Relaxed surfaces of BFS (P3c1)

Miller indices refer to the conventional cell with roughly a = 8.2 Å, c = 10.3 Å. A slab's termination, or an adsorbate's site, needn't be the most stable one. Unless it was free, the lattice is the bulk crystal's, which may come from another functional.

A (0001) slab (14 B, 14 F and 14 S atoms), relaxed in r2SCAN+rVV10 with the first 21 atoms held:
42
Lattice="8.1239 0 0 -4.0619 7.0355 0 0 0 20.9994" pbc="T T F"
B 4.639 0.676 8.148
B -0.574 1.681 8.145
B 2.328 2.68 8.148
B 5.219 3.68 8.148
B 0 4.69 8.142
B 2.893 5.698 8.145
B -2.319 6.692 8.145
S 6.384 0.343 8.977
S 1.167 1.336 8.977
S 4.062 2.345 8.999
S -1.159 3.354 8.986
S 1.737 4.355 8.986
S 4.635 5.357 8.977
S -0.578 6.362 8.986
F 3.492 0.685 12.007
F 0.564 1.692 12.005
F 5.785 2.682 12.007
F 2.909 3.669 12.007
F 0 4.69 12.001
F -2.879 5.701 12.005
F 2.315 6.678 12.005
F 4.63 0.682 6.819
F -0.572 1.687 6.816
F 2.337 2.685 6.819
F 5.218 3.669 6.819
F 0 4.69 6.813
F 2.887 5.697 6.816
F -2.315 6.687 6.816
B 3.485 0.675 13.336
B 0.574 1.68 13.334
B 5.797 2.68 13.336
B 2.904 3.68 13.336
B 0 4.69 13.33
B -2.894 5.698 13.334
B 2.319 6.693 13.334
S 1.741 0.34 14.177
S 6.959 1.337 14.177
S 4.062 2.345 14.193
S 1.16 3.353 14.181
S -1.738 4.354 14.181
S 3.486 5.358 14.177
S 0.578 6.364 14.181

A (11-20) slab (42 B, 42 F and 42 S atoms), relaxed in r2SCAN+rVV10:
126
Lattice="10.4013 0 0 0 14.071 0 0 0 26.4021" pbc="T T F"
F 2.132 12.243 5.664
B 2.409 11.74 6.849
F 7.508 1.996 6.976
F 1.295 0.712 7.075
S 2.231 10.016 7.167
S 7.323 13.41 7.209
F 1.34 3.574 7.544
B 2.499 0.633 7.56
B 7.688 0.961 7.782
B 2.624 3.593 7.765
S 7.925 10.497 7.849
S 3.627 2.012 7.894
F 1.297 6.557 7.919
S 3.259 13.012 7.978
S 3.653 5.066 8.071
S 8.363 7.565 8.27
B 2.521 6.499 8.351
B 7.219 12.052 8.625
S 8.545 4.512 8.658
B 7.646 6.092 9.006
B 7.47 9.093 9.011
B 2.229 9.589 9.055
F 5.939 12.014 9.102
S 3.345 7.905 9.269
S 8.533 1.452 9.4
F 6.192 8.954 9.424
F 0.987 9.417 9.512
F 6.5 6.065 9.686
B 7.78 3.27 9.811
B 2.533 12.544 9.821
F 1.208 12.671 9.859
F 6.457 3.232 10.045
S 3.323 10.824 10.16
S 8.446 12.526 10.157
F 1.504 1.527 10.257
F 1.627 4.377 10.647
B 7.788 0.163 10.713
B 2.68 1.37 10.802
F 6.46 0.319 10.869
S 8.546 9.533 10.903
S 3.527 13.802 10.973
B 2.831 4.399 11.171
B 2.837 7.322 11.208
F 1.515 7.14 11.261
S 3.924 5.733 11.519
B 7.768 11.193 11.467
S 3.636 2.715 11.638
S 8.942 6.627 11.618
S 8.761 3.578 11.689
F 6.438 11.241 11.656
B 2.649 10.367 11.987
B 7.972 5.255 12.147
F 1.316 10.382 12.075
B 7.933 8.194 12.165
F 6.607 8.029 12.297
S 8.77 0.592 12.405
S 3.56 8.693 12.404
B 7.953 2.294 12.848
F 6.802 5.21 12.754
B 2.727 13.337 12.818
F 1.391 13.409 12.753
F 6.627 2.309 13.03
S 3.541 11.651 13.222
S 8.742 11.651 13.181
F 1.427 2.309 13.372
B 2.752 2.294 13.554
F 1.601 5.21 13.648
B 7.927 13.337 13.584
F 6.592 13.409 13.649
S 3.57 0.592 13.997
S 8.761 8.693 13.998
F 1.406 8.029 14.105
B 2.732 8.194 14.237
B 2.772 5.255 14.255
F 6.517 10.382 14.327
B 7.85 10.367 14.415
S 3.561 3.578 14.713
F 1.237 11.241 14.746
S 8.836 2.715 14.764
S 3.742 6.627 14.784
S 9.125 5.733 14.883
B 2.568 11.193 14.936
F 6.716 7.14 15.141
B 8.032 4.399 15.231
B 8.038 7.322 15.195
S 8.728 13.802 15.43
F 1.259 0.319 15.533
S 3.346 9.533 15.499
B 7.881 1.37 15.6
B 2.588 0.163 15.689
F 6.828 4.377 15.755
F 6.705 1.527 16.145
S 8.524 10.824 16.242
S 3.245 12.526 16.245
F 1.256 3.232 16.358
F 6.408 12.671 16.543
B 2.579 3.27 16.592
B 7.734 12.544 16.581
F 1.299 6.065 16.716
F 6.188 9.417 16.89
S 3.332 1.452 17.002
F 0.992 8.954 16.978
S 8.545 7.905 17.133
B 7.43 9.589 17.347
F 0.739 12.014 17.3
B 2.445 6.092 17.396
B 2.269 9.093 17.391
S 3.345 4.512 17.744
B 2.019 12.052 17.777
B 7.722 6.499 18.051
S 3.162 7.565 18.132
S 8.853 5.066 18.332
S 8.459 13.012 18.425
S 8.828 2.012 18.508
F 6.498 6.557 18.483
B 2.487 0.961 18.62
B 7.825 3.593 18.637
S 2.724 10.497 18.553
B 7.7 0.633 18.842
F 6.541 3.574 18.858
S 7.432 10.016 19.235
S 2.123 13.41 19.193
F 6.496 0.712 19.327
F 2.307 1.996 19.426
B 7.61 11.74 19.553
F 7.333 12.243 20.738

A (10-13) slab (56 B, 56 F and 56 S atoms), relaxed in r2SCAN+rVV10 with the first 94 atoms held:
168
Lattice="8.1239 0 0 4.0619 23.5302 0 0 0 29.2532" pbc="T T F"
B 6.389 16.76 11.114
B 1.169 4.546 11.333
S 1.74 6.421 11.336
F 5.809 13.442 11.252
F 1.723 1.248 11.465
B 3.488 15.863 11.554
S 11.027 17.735 11.568
F 2.879 12.566 11.684
B 4.062 3.64 11.775
S 4.64 5.513 11.793
F 4.626 0.359 11.902
B 8.701 14.962 12
S 8.124 16.836 12.026
F 8.124 11.657 12.127
B 6.967 2.736 12.227
S 7.551 4.607 12.23
F 11.616 22.987 12.348
B 5.805 14.047 12.449
S 5.229 15.921 12.452
F 5.215 10.743 12.584
B 1.734 1.839 12.669
S 2.325 3.712 12.681
F 6.377 22.052 12.807
B 2.893 13.155 12.888
S 10.446 15.03 12.891
F 2.339 9.858 13.02
B 4.636 0.942 13.109
S 5.221 2.814 13.123
F 9.307 21.175 13.239
B 8.124 12.25 13.33
S 7.546 14.123 13.348
F 7.56 8.969 13.457
B 7.547 0.042 13.555
S 8.124 1.915 13.581
F 4.062 20.266 13.682
B 5.219 11.346 13.782
S 4.635 13.217 13.785
F 4.632 8.067 13.903
S 2.895 1 14.007
B 6.381 22.657 14.004
F 6.971 19.353 14.139
B 2.328 10.449 14.224
S 9.861 12.322 14.236
S 5.802 0.11 14.446
F 1.747 7.131 14.362
B 9.293 21.765 14.443
F 9.847 18.468 14.575
B 7.55 9.552 14.664
S 6.965 11.424 14.678
F 6.941 6.255 14.794
B 4.062 20.86 14.885
S 4.64 22.733 14.903
F 4.626 17.579 15.012
B 4.639 8.651 15.11
S 4.062 10.525 15.136
F 4.062 5.346 15.237
B 6.967 19.956 15.337
S 7.551 21.827 15.34
F 7.554 16.676 15.458
B 1.743 7.736 15.559
S 9.291 9.61 15.562
F 1.153 4.432 15.694
B 9.858 19.059 15.779
S 10.449 20.932 15.791
F 10.439 15.741 15.917
B 6.955 6.845 15.998
S 6.384 8.719 16.001
F 6.401 3.547 16.13
B 4.636 18.162 16.219
S 5.221 20.034 16.233
F 5.245 14.865 16.349
B 4.062 5.939 16.44
S 3.484 7.812 16.458
F 3.498 2.658 16.567
B 7.547 17.261 16.665
S 8.124 19.135 16.691
F 8.124 13.956 16.792
B 1.157 5.035 16.892
S 8.697 6.906 16.895
F 0.57 1.756 17.013
B 10.443 16.346 17.114
S 11.019 18.22 17.117
F 2.909 13.042 17.249
B 6.389 4.138 17.334
S 5.799 6.011 17.346
F 5.809 0.82 17.472
B 5.231 15.454 17.553
S 5.802 17.329 17.556
F 5.785 12.157 17.685
B 3.488 3.241 17.774
S 2.903 5.113 17.788
F 6.941 23.474 17.904
B 8.124 14.549 17.995
S 8.702 16.422 18.013
F 4.627 20.538 7.705
F 7.221 23.307 8.017
F 5.822 0.966 8.135
F 9.792 19.896 8.175
S 4.061 23.128 8.421
F 6.969 18.948 8.599
B 10.445 23.396 8.572
B 4.507 21.296 8.796
B 7.538 22.41 8.901
F 4.054 18.014 9.018
F 3.471 5.638 9.262
B 9.85 20.349 9.426
F 9.269 17.105 9.467
S 9.274 22.284 9.545
F 6.432 5.013 9.683
F 8.986 8.481 9.741
F 6.286 9.618 9.819
B 6.973 19.464 9.823
S 6.306 21.399 9.788
F 6.392 16.214 9.9
F 1.186 3.99 10.12
S 3.992 8.22 10.057
B 5.728 8.508 10.218
B 4.054 18.57 10.227
S 11.592 20.478 10.248
F 3.488 15.295 10.346
B 3.582 6.376 10.369
B 8.639 7.515 10.53
F 4.067 3.051 10.573
B 9.282 17.642 10.685
S 8.686 19.544 10.736
F 8.69 14.393 10.793
B 6.373 5.434 10.947
F 6.964 2.149 11.018
S 5.79 18.661 11.141
S 6.906 7.359 11.152
F 4.255 22.784 18.031
F 8.668 11.291 18.102
B 0.583 2.308 18.245
S 8.124 4.211 18.238
S 3.485 15.518 18.447
F 3.449 10.435 18.506
B 2.902 13.623 18.459
B 5.836 1.413 18.684
S 5.227 3.299 18.669
F 6.357 9.47 18.937
B 5.79 12.72 18.904
S 6.384 14.617 18.895
S 2.332 2.388 19.115
B 2.812 0.414 19.167
F 9.179 8.639 19.251
B 8.696 11.812 19.339
S 9.279 13.715 19.341
F 3.89 7.884 19.402
B 4.158 23.084 19.363
S 7.55 1.448 19.559
B 3.455 10.908 19.766
S 4.054 12.811 19.805
S 4.655 0.549 20.001
B 9.388 22.329 20.146
B 6.321 9.99 20.178
S 6.947 11.881 20.23
S 11.081 21.82 20.213
F 8.454 21.425 20.387
S 5.77 23.05 20.366
B 9.312 8.971 20.553
S 9.834 10.948 20.647
B 3.938 8.102 20.746
S 4.602 9.997 21.044
S 7.496 9.08 21.451
S 5.115 6.823 21.598
B 6.808 7.329 21.582
S 2.29 7.986 21.675
F 7.734 6.434 21.868

A (10-12) slab (42 B, 42 F and 42 S atoms), relaxed in r2SCAN+rVV10 with the first 54 atoms held:
126
Lattice="8.1239 0 0 0 17.498 0 0 0 27.4999" pbc="T T F"
S 7.551 6.87 11.138
S 4.635 15.619 11.138
B 6.967 5.029 11.468
B 5.219 13.778 11.468
F 4.626 2.632 11.57
F 7.56 11.381 11.57
S 2.325 6.07 11.74
S 1.737 14.819 11.74
B 1.734 4.225 12.062
B 2.328 12.974 12.062
F 7.554 1.823 12.169
F 4.632 10.572 12.169
S 5.221 5.265 12.336
S 6.965 14.014 12.336
B 4.636 3.42 12.654
B 7.55 12.169 12.654
F 2.315 0.984 12.788
F 1.747 9.733 12.788
S 0 4.462 12.945
S 4.062 13.211 12.945
B 7.547 2.613 13.253
B 4.639 11.362 13.253
F 5.245 0.199 13.368
F 6.941 8.948 13.368
S 2.895 3.637 13.528
S 1.167 12.386 13.528
B 2.319 1.792 13.857
B 1.743 10.541 13.857
F 4.062 8.132 13.965
F 0 16.881 13.965
S 5.802 2.839 14.118
S 6.384 11.588 14.118
B 5.231 0.993 14.448
B 6.955 9.742 14.448
F 1.153 7.314 14.578
F 2.909 16.063 14.578
S 0.578 2.027 14.729
S 3.484 10.776 14.729
B 0 0.18 15.044
B 4.062 8.929 15.044
F 6.401 6.52 15.164
F 5.785 15.269 15.164
S 3.489 1.213 15.32
S 0.573 9.962 15.32
B 1.157 8.12 15.65
B 2.905 16.869 15.65
F 3.498 5.723 15.752
F 0.564 14.472 15.752
S 6.387 0.412 15.923
S 5.799 9.161 15.923
B 6.389 7.316 16.244
B 5.796 16.065 16.244
F 0.57 4.914 16.351
F 3.492 13.663 16.351
F 5.836 2.594 7.818
F 6.35 11.343 7.818
F 3.162 1.449 7.94
F 0.899 10.198 7.94
F 3.484 7.357 8.021
F 0.578 16.106 8.021
S 0.011 1.281 8.311
S 4.051 10.03 8.311
B 6.396 1.578 8.425
B 5.789 10.327 8.425
F 6.43 6.814 8.56
F 5.756 15.563 8.56
B 3.487 0.671 8.928
B 0.575 9.42 8.928
B 3.605 8.282 8.978
B 0.457 17.031 8.978
F 1.179 5.915 9.169
F 2.883 14.664 9.169
S 5.23 0.632 9.564
S 6.956 9.381 9.564
B 6.38 7.456 9.728
B 5.806 16.205 9.728
F 4.077 5.056 9.777
F 8.109 13.805 9.777
S 1.809 8.538 9.942
S 2.253 17.287 9.942
B 1.157 6.637 10.288
B 2.905 15.386 10.288
F 6.963 4.244 10.375
F 5.223 12.993 10.375
S 4.646 7.712 10.539
S 7.54 16.461 10.539
B 4.068 5.832 10.867
B 8.117 14.581 10.867
F 1.729 3.447 10.963
F 2.333 12.196 10.963
S 2.9 8.357 16.512
S 1.162 17.106 16.512
F 5.829 4.119 16.886
B 3.475 6.485 16.863
F 6.356 12.868 16.886
B 0.587 15.234 16.863
S 0.002 7.548 17.122
S 4.06 16.297 17.122
F 2.986 3.356 17.33
F 1.076 12.105 17.33
B 0.583 5.667 17.469
B 3.479 14.416 17.469
F 0.122 2.629 17.636
F 3.939 11.378 17.636
S 5.229 6.724 17.713
S 6.957 15.473 17.713
B 5.851 4.858 18.015
B 6.335 13.607 18.015
S 2.336 5.877 18.31
S 1.726 14.626 18.31
B 2.853 3.915 18.555
B 1.209 12.664 18.555
B 0.095 3.095 18.92
S 7.56 5.019 18.892
B 3.967 11.844 18.92
S 4.626 13.768 18.892
S 4.666 4.184 19.42
S 7.52 12.933 19.42
S 1.755 3.137 19.833
S 2.307 11.886 19.833
B 5.355 2.49 19.879
B 6.831 11.239 19.879
S 7.049 2 20.003
S 5.137 10.749 20.003
F 4.427 1.66 20.316
F 7.758 10.409 20.316
